Relaxed structures: MgS0.8125Te0.1875/CdS0.875Te0.125 on InP(001)

Each layer is strained to the substrate's lattice, and an alloy is one quasirandom cell.

A superlattice of the two layers (Cd24Mg24S41Te7), relaxed in r2SCAN:
96
Lattice="8.3226 0 0 0 8.3226 0 0 0 34.9974" pbc="T T T"
Mg 0.005 4.137 0.736
Mg 0.033 0.027 0.797
Mg 4.127 0.002 0.829
Mg 4.15 4.161 0.77
S 6.255 0.04 2.092
S 2.062 4.123 2.096
S 6.255 4.124 2.071
S 2.063 0.039 2.162
Mg 6.378 6.238 3.336
Mg 1.943 6.226 3.366
Mg 2.096 2.098 3.531
Mg 6.222 2.087 3.502
S 8.313 2.086 4.82
S 8.313 6.238 4.827
S 4.166 2.085 4.923
Te 4.169 6.237 4.926
Mg 8.32 0.01 6.153
Mg 8.318 4.153 6.16
Mg 4.162 0.164 6.459
Mg 4.163 3.995 6.468
S 1.973 0.028 7.634
S 6.348 0.028 7.635
S 1.973 4.133 7.635
S 6.347 4.133 7.636
Mg 6.418 6.24 8.947
Mg 1.878 2.081 8.994
Mg 6.444 2.082 8.988
Mg 1.903 6.241 8.952
Te 4.165 2.087 10.508
S 8.319 2.086 10.53
Te 4.164 6.233 10.507
S 8.318 6.235 10.512
Mg 8.305 0.015 11.859
Mg 8.319 4.144 11.887
Mg 4.166 4.164 12.279
Mg 4.176 8.318 12.253
S 1.965 0.033 13.34
S 6.359 0.032 13.404
S 1.966 4.127 13.407
S 6.359 4.127 13.425
Mg 1.861 6.27 14.614
Mg 6.468 6.246 14.673
Mg 2.021 2.045 14.768
Mg 6.304 2.073 14.825
S 4.137 2.025 16.064
Te 4.14 6.284 16.103
S 0.03 2.04 16.196
S 0.032 6.291 16.203
Cd 0.142 4.162 17.6
Cd 3.998 4.005 17.655
Cd 0.011 0.013 17.768
Cd 4.167 0.137 17.826
S 2.074 0.023 19.288
S 6.261 0.027 19.282
S 2.058 4.142 19.286
Te 6.246 4.146 19.264
Cd 2.08 2.082 20.789
Cd 2.093 6.245 20.755
Cd 6.24 1.954 20.936
Cd 6.225 6.38 20.898
S 0.038 2.062 22.304
S 4.124 2.062 22.334
S 0.034 6.262 22.298
S 4.123 6.263 22.331
Cd 8.322 4.151 23.74
Cd 0.011 0.012 23.777
Cd 4.149 -0.001 23.834
Cd 4.162 4.163 23.796
S 2.055 0.039 25.259
S 6.267 0.037 25.261
S 2.055 4.122 25.253
S 6.268 4.122 25.254
Cd 1.946 6.249 26.636
Cd 6.383 6.236 26.668
Cd 2.078 2.069 26.79
Cd 6.248 2.083 26.819
S 4.145 2.03 28.286
S 0.019 2.05 28.296
S 0.021 6.286 28.293
Te 4.147 6.274 28.297
Cd 0.133 4.172 29.704
Cd 0.003 0.007 29.856
Cd 4.005 4.004 29.86
Cd 4.173 0.134 30.012
S 2.047 0.019 31.414
S 6.286 0.021 31.427
S 2.027 4.147 31.429
Te 6.275 4.15 31.424
Cd 2.068 2.076 32.92
Cd 2.077 6.251 32.896
Cd 6.242 1.946 33.086
Cd 6.235 6.386 33.059
S 0.042 2.054 34.46
S 4.112 2.054 34.469
S 0.04 6.271 34.48
S 4.112 6.271 34.47
